Relaxed point defects in Fe7Al (I4/mmm)

Each is one defect in a periodic cell, named by the atoms that it adds and removes. Nearby atoms may have rearranged, and its site needn't be the most stable one. Unless it was free, the lattice is the bulk crystal's, which may come from another functional.

One Fe vacancy (Al9Fe62, net moment 156.3 μB), relaxed in r2SCAN:
71
Lattice="-6.1008 -6.1008 -5.7363 -6.1008 6.1008 -5.7363 6.1008 6.1008 -5.7363" pbc="T T T"
Fe -4.078 4.063 -14.366
Fe -6.111 4.067 -12.962
Fe -4.094 6.11 -12.977
Fe -2.05 8.135 -12.976
Fe -8.174 2.034 -12.924
Fe -4.049 2.034 -12.924
Fe -2.036 4.049 -12.931
Fe -0.011 0.049 -11.453
Al -6.111 2.034 -11.474
Fe -0.011 4.018 -11.453
Fe -4.089 4.082 -11.482
Al -6.111 6.083 -11.473
Al -2.058 6.122 -11.494
Al -1.899 2.034 -11.402
Fe -10.139 -0.041 -10.02
Fe -6.111 0.006 -9.995
Fe -2.083 -0.041 -10.019
Fe -8.192 2.034 -10.016
Fe -4.031 2.034 -10.016
Fe -6.111 4.061 -9.995
Fe -2.083 4.108 -10.019
Fe -4.079 6.105 -10.004
Fe -0.011 6.083 -10.015
Fe -2.035 8.135 -9.993
Fe -0.011 10.186 -10.015
Fe -0.01 0.054 -8.652
Fe -1.927 2.034 -8.694
Fe 1.907 2.034 -8.694
Fe -0.01 4.013 -8.652
Fe -6.111 -2.024 -8.638
Fe -2.044 -2.038 -8.629
Fe -8.153 0.002 -8.583
Fe -4.069 0.002 -8.583
Fe -6.111 2.034 -8.64
Fe -4.069 4.066 -8.583
Fe -2.044 6.106 -8.629
Fe 2.023 6.105 -8.629
Fe -0.01 8.135 -8.573
Fe -6.111 -4.067 -7.291
Fe -4.086 -2.053 -7.194
Fe -6.111 -0.005 -7.216
Fe -2.027 0.009 -7.24
Fe -4.071 2.034 -7.24
Fe -0.01 2.034 -7.166
Fe -6.111 4.072 -7.216
Fe -2.027 4.058 -7.24
Fe 2.007 4.058 -7.24
Fe -4.086 6.12 -7.194
Fe -0.01 6.101 -7.226
Fe 4.065 6.12 -7.195
Al -4.063 0.021 -5.758
Fe -6.111 2.034 -5.751
Fe -2.054 2.034 -5.751
Fe 2.034 2.034 -5.752
Al -4.063 4.046 -5.758
Al 4.043 4.046 -5.758
Al -4.224 -4.067 -5.664
Fe -2.033 -2.019 -5.746
Al -0.011 4.085 -5.737
Fe -2.033 6.087 -5.746
Fe 2.012 6.087 -5.745
Fe -4.039 -1.992 -4.283
Fe -2.042 0.004 -4.267
Fe -4.086 2.034 -4.258
Fe -0.01 2.034 -4.277
Fe -2.042 4.064 -4.267
Fe 2.021 4.064 -4.267
Fe -0.011 -0.009 -2.901
Fe -2.048 2.034 -2.862
Fe 2.027 2.034 -2.862
Fe -2.052 -2.035 -2.847

One Al vacancy (Al8Fe63, net moment 159.6 μB), relaxed in r2SCAN:
71
Lattice="-6.1008 -6.1008 -5.7363 -6.1008 6.1008 -5.7363 6.1008 6.1008 -5.7363" pbc="T T T"
Fe -4.076 4.076 -14.344
Fe -8.137 2.028 -12.953
Fe -4.065 2.028 -12.953
Fe -2.028 4.065 -12.953
Fe -2.028 8.137 -12.953
Fe -6.101 4.197 -12.847
Fe -4.197 6.101 -12.847
Al -2.032 2.032 -11.473
Al -6.101 2.053 -11.473
Fe -4.015 4.015 -11.473
Al -2.053 6.101 -11.473
Fe -6.101 4.197 -10.098
Fe -4.197 6.101 -10.098
Fe -10.161 0 -9.996
Fe -6.101 0 -9.988
Fe -2.04 0 -9.996
Fe -8.137 2.028 -9.992
Fe -4.065 2.028 -9.992
Fe 0 2.04 -9.996
Fe -2.028 4.065 -9.992
Fe 0 6.101 -9.988
Fe -2.028 8.137 -9.992
Fe 0 10.161 -9.996
Fe -6.101 -2.053 -8.644
Fe -2.024 -2.024 -8.608
Fe -8.153 0 -8.565
Fe -4.048 0 -8.565
Fe 0 0 -8.649
Fe -2.024 2.024 -8.608
Fe 2.024 2.024 -8.608
Fe -6.101 2.053 -8.644
Fe 0 4.048 -8.565
Fe -4.076 4.076 -8.601
Fe -2.053 6.101 -8.644
Fe 2.053 6.101 -8.644
Fe 0 8.153 -8.565
Fe -6.101 -4.061 -7.213
Fe -4.073 -2.036 -7.217
Fe -6.101 0 -7.221
Fe -4.073 2.036 -7.217
Fe -6.101 4.061 -7.213
Fe -2.036 4.073 -7.217
Fe 2.036 4.073 -7.217
Fe -4.061 6.101 -7.213
Fe 0 6.101 -7.221
Fe 4.061 6.101 -7.213
Fe -1.903 0 -7.111
Fe 0 1.903 -7.111
Al -4.069 -4.069 -5.736
Fe -2.086 -2.086 -5.736
Fe -6.101 -2.032 -5.736
Al -4.047 0 -5.736
Fe -6.101 2.032 -5.736
Fe -2.086 2.086 -5.736
Fe 2.086 2.086 -5.736
Al 0 4.047 -5.736
Al -4.069 4.069 -5.736
Al 4.069 4.069 -5.736
Fe -2.032 6.101 -5.736
Fe 2.032 6.101 -5.736
Fe -1.903 0 -4.361
Fe 0 1.903 -4.361
Fe -4.073 -2.036 -4.255
Fe -4.073 2.036 -4.255
Fe -2.036 4.073 -4.255
Fe 2.036 4.073 -4.255
Fe -2.024 -2.024 -2.865
Fe -2.024 2.024 -2.865
Fe 2.024 2.024 -2.865
Fe 0 0 -2.824
Fe 0 0 0
